Relaxed structures: Cmc21 Cs2Se3(110) on F-43m GaAs(111)B

2 cells of Cs2Se3(110) on 8 of GaAs(111)B, with [001] along [10-1]; the film is strained by −0.9% and −2.2% in the plane and +1.1% along its normal. The learned potential PET-MAD placed the film on the substrate, for up to three pairs of terminations. DFT then relaxed up to 6 Å on each side of the interface, with the rest of the substrate held and the rest of the film rigid, and the same atoms of each slab alone.

The interface (56 As, 32 Cs, 56 Ga and 48 Se atoms), relaxed in r2SCAN+rVV10:
192
Lattice="7.9899 0 0 0 13.8389 0 0 0 61.44" pbc="T T F"
Ga 3.992 2.481 6.719
Ga 2.153 5.671 6.715
Ga 5.836 5.673 6.719
Ga 7.987 9.4 6.719
Ga 1.841 12.592 6.719
Ga 6.148 12.59 6.715
As 7.987 0.291 6.803
As 1.741 3.31 6.8
As 6.244 3.308 6.801
As 3.992 7.21 6.803
As 2.249 10.227 6.801
As 5.736 10.229 6.8
As 0 6.915 6.862
As 3.995 13.834 6.862
Ga 0.002 0.004 9.284
Ga 1.993 3.455 9.281
Ga 5.999 3.454 9.284
Ga 3.997 6.924 9.284
Ga 2.004 10.374 9.284
Ga 5.988 10.374 9.281
Ga 3.998 -0.001 9.358
Ga 0.003 6.918 9.358
As 1.993 1.155 10.148
As 6.001 1.155 10.149
As 0.002 4.604 10.148
As 3.996 4.611 10.138
As 2.006 8.074 10.149
As 5.988 8.075 10.148
As 0.001 11.53 10.138
As 3.997 11.524 10.148
Ga 1.998 1.153 12.585
Ga 5.992 1.153 12.585
Ga 0 4.613 12.585
Ga 3.995 4.613 12.585
Ga 1.998 8.073 12.585
Ga 5.992 8.073 12.585
Ga 0 11.532 12.585
Ga 3.995 11.532 12.585
As 0 2.307 13.4
As 3.995 2.307 13.4
As 1.998 5.766 13.4
As 5.992 5.766 13.4
As 0 9.226 13.4
As 3.995 9.226 13.4
As 1.998 12.686 13.4
As 5.992 12.686 13.4
Ga 0 2.307 15.847
Ga 3.995 2.307 15.847
Ga 1.998 5.766 15.847
Ga 5.992 5.766 15.847
Ga 0 9.226 15.847
Ga 3.995 9.226 15.847
Ga 1.998 12.686 15.847
Ga 5.992 12.686 15.847
As 0 0 16.662
As 3.995 0 16.662
As 1.998 3.46 16.662
As 5.992 3.46 16.662
As 0 6.919 16.662
As 3.995 6.919 16.662
As 1.998 10.379 16.662
As 5.992 10.379 16.662
Ga 0 0 19.109
Ga 3.995 0 19.109
Ga 1.998 3.46 19.109
Ga 5.992 3.46 19.109
Ga 0 6.919 19.109
Ga 3.995 6.919 19.109
Ga 1.998 10.379 19.109
Ga 5.992 10.379 19.109
As 1.998 1.153 19.924
As 5.992 1.153 19.924
As 0 4.613 19.924
As 3.995 4.613 19.924
As 1.998 8.073 19.924
As 5.992 8.073 19.924
As 0 11.532 19.924
As 3.995 11.532 19.924
Ga 1.998 1.153 22.371
Ga 5.992 1.153 22.371
Ga 0 4.613 22.371
Ga 3.995 4.613 22.371
Ga 1.998 8.073 22.371
Ga 5.992 8.073 22.371
Ga 0 11.532 22.371
Ga 3.995 11.532 22.371
As 4 2.291 23.121
As 1.984 5.774 23.103
As 5.997 5.767 23.122
As 3.994 9.21 23.169
As 1.991 12.686 23.187
As 6.002 12.684 23.183
As 7.985 2.321 23.287
As 0 9.246 23.309
Ga 4.033 2.381 25.528
Ga 6.018 5.815 25.532
Ga 1.884 5.881 25.504
Ga 4.002 9.258 25.596
Ga 1.88 12.709 25.637
Ga 6.099 12.674 25.631
Ga 7.982 2.168 25.798
Ga 7.954 9.097 25.844
As 4.002 0.002 26.251
As 2.071 3.568 26.382
As 3.953 6.865 26.419
As 5.919 3.544 26.554
As 2.095 10.437 26.607
As 5.892 10.418 26.639
As 7.93 6.814 26.679
As 7.976 13.772 26.78
Ga 3.952 4.663 27.664
Ga 3.98 11.021 28.27
Se 4.118 13.414 28.626
Cs 1.577 8.169 29.448
Cs 1.591 1.913 29.485
Se 3.823 5.359 29.907
Se 4.462 9.962 30.384
Cs 7.597 11.962 30.409
Cs 7.558 5.098 31.186
Se 4.4 3.468 31.333
Se 6.851 1.442 31.709
Se 6.921 8.573 31.888
Se 2.714 10.295 31.978
Cs 3.881 13.545 32.615
Se 2.544 3.114 32.72
Cs 3.86 6.878 32.872
Se 0.259 0.723 33.505
Se 0.32 7.703 33.626
Se 6.835 6.218 34.776
Se 6.835 13.137 34.776
Cs 5.596 2.764 34.931
Cs 5.596 9.684 34.931
Cs 1.607 4.15 35.908
Cs 1.607 11.07 35.908
Se 2.836 0.7 36.072
Se 2.836 7.619 36.072
Se 4.195 6.124 37.337
Se 4.195 13.043 37.337
Cs 7.809 0.332 38.09
Cs 7.809 7.252 38.09
Se 6.837 3.854 38.284
Se 6.837 10.774 38.284
Se 2.812 5.495 39.177
Se 2.812 12.415 39.177
Cs 3.811 2.092 39.364
Cs 3.811 9.012 39.364
Se 0.216 3.222 40.132
Se 0.216 10.141 40.132
Se 6.835 1.731 41.385
Se 6.835 8.651 41.385
Cs 5.596 5.198 41.541
Cs 5.596 12.117 41.541
Cs 1.607 6.583 42.518
Cs 1.607 13.503 42.518
Se 2.836 3.133 42.682
Se 2.836 10.053 42.682
Se 4.195 1.637 43.947
Se 4.195 8.557 43.947
Cs 7.809 2.766 44.7
Cs 7.809 9.685 44.7
Se 6.837 6.288 44.894
Se 6.837 13.207 44.894
Se 2.812 1.009 45.787
Se 2.812 7.928 45.787
Cs 3.811 4.525 45.974
Cs 3.811 11.445 45.974
Se 0.216 5.655 46.742
Se 0.216 12.575 46.742
Se 6.835 4.165 47.995
Se 6.835 11.084 47.995
Cs 5.596 0.711 48.151
Cs 5.596 7.631 48.151
Cs 1.607 2.097 49.128
Cs 1.607 9.017 49.128
Se 2.836 5.567 49.292
Se 2.836 12.486 49.292
Se 4.233 4.062 50.525
Se 4.233 10.982 50.525
Se 6.727 1.731 51.426
Cs 7.815 5.138 51.371
Se 6.727 8.65 51.426
Cs 7.815 12.057 51.371
Se 2.877 3.416 52.375
Se 2.877 10.335 52.375
Cs 3.725 6.895 52.638
Cs 3.725 13.814 52.638
Se 0.133 1.172 53.27
Se 0.133 8.092 53.27
Cs 5.75 3.284 54.691
Se 6.797 6.766 54.72
Cs 5.75 10.204 54.691
Se 6.797 13.685 54.72

The strained slab of Cmc21 Cs2Se3(110) alone (32 Cs and 48 Se atoms), relaxed in r2SCAN+rVV10:
80
Lattice="7.9899 0 0 0 13.8389 0 0 0 38.4" pbc="T T F"
Cs 1.75 1.57 6.546
Se 2.801 5.01 6.515
Cs 1.749 8.487 6.546
Se 2.794 11.93 6.512
Se 4.122 3.68 7.963
Se 4.12 10.604 7.959
Cs 7.716 4.877 8.595
Cs 7.715 11.798 8.598
Se 6.869 1.438 8.858
Se 6.868 8.356 8.857
Se 2.724 3.12 9.805
Se 2.728 10.039 9.801
Cs 3.815 6.634 9.864
Cs 3.815 13.552 9.865
Se 0.235 0.79 10.713
Se 0.235 7.711 10.71
Se 6.829 6.206 11.944
Se 6.829 13.126 11.944
Cs 5.591 2.753 12.1
Cs 5.591 9.673 12.1
Cs 1.601 4.139 13.077
Cs 1.601 11.058 13.077
Se 2.831 0.689 13.241
Se 2.831 7.608 13.241
Se 4.189 6.112 14.506
Se 4.189 13.032 14.506
Cs 7.804 0.321 15.258
Cs 7.804 7.241 15.258
Se 6.832 3.843 15.452
Se 6.832 10.763 15.452
Se 2.806 5.484 16.345
Se 2.806 12.403 16.345
Cs 3.806 2.081 16.532
Cs 3.806 9 16.532
Se 0.21 3.211 17.3
Se 0.21 10.13 17.3
Se 6.829 1.72 18.554
Se 6.829 8.639 18.554
Cs 5.591 5.186 18.709
Cs 5.591 12.106 18.709
Cs 1.601 6.572 19.686
Cs 1.601 13.492 19.686
Se 2.831 3.122 19.851
Se 2.831 10.042 19.851
Se 4.189 1.626 21.116
Se 4.189 8.546 21.116
Cs 7.804 2.754 21.868
Cs 7.804 9.674 21.868
Se 6.832 6.277 22.062
Se 6.832 13.196 22.062
Se 2.806 0.998 22.955
Se 2.806 7.917 22.955
Cs 3.806 4.514 23.142
Cs 3.806 11.434 23.142
Se 0.21 5.644 23.91
Se 0.21 12.563 23.91
Se 6.829 4.153 25.163
Se 6.829 11.073 25.163
Cs 5.591 0.7 25.319
Cs 5.591 7.62 25.319
Cs 1.601 2.086 26.296
Cs 1.601 9.005 26.296
Se 2.831 5.555 26.46
Se 2.831 12.475 26.46
Se 4.227 4.051 27.694
Se 4.227 10.97 27.694
Cs 7.809 5.126 28.539
Cs 7.809 12.046 28.539
Se 6.722 1.72 28.594
Se 6.722 8.639 28.594
Se 2.872 3.404 29.543
Se 2.872 10.324 29.543
Cs 3.72 6.884 29.806
Cs 3.72 13.803 29.806
Se 0.127 1.161 30.439
Se 0.127 8.081 30.439
Cs 5.745 3.273 31.859
Se 6.792 6.754 31.889
Cs 5.745 10.192 31.859
Se 6.792 13.674 31.889

The interface (56 As, 32 Cs, 56 Ga and 48 Se atoms), relaxed in r2SCAN+rVV10:
192
Lattice="7.9899 0 0 0 13.8389 0 0 0 64" pbc="T T F"
As 5.987 5.761 6.777
As 1.992 12.681 6.777
Ga 5.987 3.704 8.335
Ga 4.208 6.794 8.343
Ga 7.767 6.79 8.345
Ga 1.992 10.624 8.335
Ga 0.213 13.713 8.343
Ga 3.772 13.71 8.345
As 5.984 1.148 8.864
As 1.989 8.068 8.864
Ga 1.994 3.463 9.218
Ga 5.989 10.382 9.218
As 1.994 1.129 9.483
As 4.017 4.624 9.487
As 7.96 4.619 9.483
As 5.988 8.049 9.483
As 0.022 11.543 9.487
As 3.965 11.538 9.483
Ga 5.992 1.155 11.581
Ga 1.997 8.075 11.581
Ga 1.997 1.166 11.905
Ga 0.011 4.606 11.905
Ga 3.985 4.607 11.908
Ga 5.992 8.085 11.905
Ga 4.006 11.526 11.905
Ga 7.98 11.526 11.908
As 0 2.307 12.639
As 3.995 2.307 12.639
As 1.998 5.766 12.639
As 5.992 5.766 12.639
As 0 9.226 12.639
As 3.995 9.226 12.639
As 1.998 12.686 12.639
As 5.992 12.686 12.639
Ga 0 2.307 15.085
Ga 3.995 2.307 15.085
Ga 1.998 5.766 15.085
Ga 5.992 5.766 15.085
Ga 0 9.226 15.085
Ga 3.995 9.226 15.085
Ga 1.998 12.686 15.085
Ga 5.992 12.686 15.085
As 0 0 15.901
As 3.995 0 15.901
As 1.998 3.46 15.901
As 5.992 3.46 15.901
As 0 6.919 15.901
As 3.995 6.919 15.901
As 1.998 10.379 15.901
As 5.992 10.379 15.901
Ga 0 0 18.347
Ga 3.995 0 18.347
Ga 1.998 3.46 18.347
Ga 5.992 3.46 18.347
Ga 0 6.919 18.347
Ga 3.995 6.919 18.347
Ga 1.998 10.379 18.347
Ga 5.992 10.379 18.347
As 1.998 1.153 19.163
As 5.992 1.153 19.163
As 0 4.613 19.163
As 3.995 4.613 19.163
As 1.998 8.073 19.163
As 5.992 8.073 19.163
As 0 11.532 19.163
As 3.995 11.532 19.163
Ga 1.998 1.153 21.609
Ga 5.992 1.153 21.609
Ga 0 4.613 21.609
Ga 3.995 4.613 21.609
Ga 1.998 8.073 21.609
Ga 5.992 8.073 21.609
Ga 0 11.532 21.609
Ga 3.995 11.532 21.609
As 0 2.307 22.424
As 3.995 2.307 22.424
As 1.998 5.766 22.424
As 5.992 5.766 22.424
As 0 9.226 22.424
As 3.995 9.226 22.424
As 1.998 12.686 22.424
As 5.992 12.686 22.424
Ga 3.995 2.305 24.887
Ga 7.986 2.284 24.873
Ga 2.019 5.781 24.873
Ga 5.976 5.783 24.868
Ga 0.002 9.24 24.889
Ga 4.009 9.212 24.877
Ga 1.988 12.704 24.881
Ga 6.009 12.706 24.875
As 0 0 25.684
As 1.968 3.475 25.684
As 6.016 3.484 25.68
As 0.001 6.899 25.686
As 4 6.924 25.674
As 2.033 10.396 25.695
As 5.975 10.41 25.71
As 4.001 13.817 25.728
Ga 4.018 0.491 28.138
Ga 2.436 3.188 28.06
Ga 5.575 3.203 28.062
Ga 4.014 6.936 28.108
Ga 7.976 7.409 28.071
Ga 1.572 10.148 28.084
Ga 6.463 10.135 28.1
Ga 7.979 13.804 28.122
As 3.998 4.682 29.141
As 2.05 8.021 29.146
As 1.911 1.112 29.17
As 6.092 1.149 29.204
As 5.951 8.036 29.188
As 0.027 11.595 29.24
Se 5.24 5.62 31.878
Se 5.052 12.45 31.909
Cs 3.894 2.196 32.012
Cs 3.895 9.115 32.039
Se 6.268 0.041 33.312
Se 6.353 7.048 33.41
Cs 1.882 5.693 33.637
Cs 1.809 12.619 33.653
Se 0.983 2.226 34.221
Se 1.016 9.123 34.261
Se 4.853 0.541 35.142
Cs 5.974 3.986 35.185
Se 4.838 7.467 35.175
Cs 5.983 10.887 35.182
Se 2.369 2.947 36.013
Se 2.399 9.879 36.038
Se 0.986 4.446 37.248
Se 0.986 11.366 37.248
Cs 7.738 0.98 37.404
Cs 7.738 7.899 37.404
Cs 3.748 6.514 38.381
Cs 3.748 13.433 38.381
Se 4.978 3.044 38.545
Se 4.978 9.964 38.545
Se 6.336 4.54 39.81
Se 6.336 11.46 39.81
Cs 1.961 3.412 40.562
Cs 1.961 10.332 40.562
Se 0.988 6.809 40.757
Se 0.988 13.729 40.757
Se 4.953 5.169 41.649
Se 4.953 12.088 41.649
Cs 5.952 1.652 41.836
Cs 5.952 8.572 41.836
Se 2.357 0.522 42.604
Se 2.357 7.442 42.604
Se 0.986 2.013 43.858
Se 0.986 8.932 43.858
Cs 7.738 5.466 44.014
Cs 7.738 12.386 44.014
Cs 3.748 4.08 44.991
Cs 3.748 11 44.991
Se 4.978 0.611 45.155
Se 4.978 7.53 45.155
Se 6.336 2.107 46.42
Se 6.336 9.027 46.42
Cs 1.961 0.979 47.172
Cs 1.961 7.898 47.172
Se 0.988 4.376 47.366
Se 0.988 11.296 47.366
Se 4.953 2.736 48.259
Se 4.953 9.655 48.259
Cs 5.952 6.138 48.446
Cs 5.952 13.058 48.446
Se 2.357 5.009 49.214
Se 2.357 11.928 49.214
Se 0.986 6.499 50.468
Se 0.986 13.419 50.468
Cs 7.738 3.033 50.623
Cs 7.738 9.952 50.623
Cs 3.748 1.647 51.6
Cs 3.748 8.567 51.6
Se 4.978 5.097 51.765
Se 4.978 12.017 51.765
Se 6.374 6.602 52.998
Se 6.374 13.521 52.998
Cs 1.966 5.526 53.843
Cs 1.966 12.446 53.843
Se 0.879 2.014 53.898
Se 0.879 8.933 53.898
Se 5.018 0.329 54.847
Se 5.018 7.248 54.847
Cs 5.866 3.769 55.11
Cs 5.866 10.688 55.11
Se 2.274 2.572 55.743
Se 2.274 9.491 55.743
Cs 7.891 0.46 57.163
Se 0.948 3.898 57.193
Cs 7.891 7.38 57.163
Se 0.948 10.818 57.193
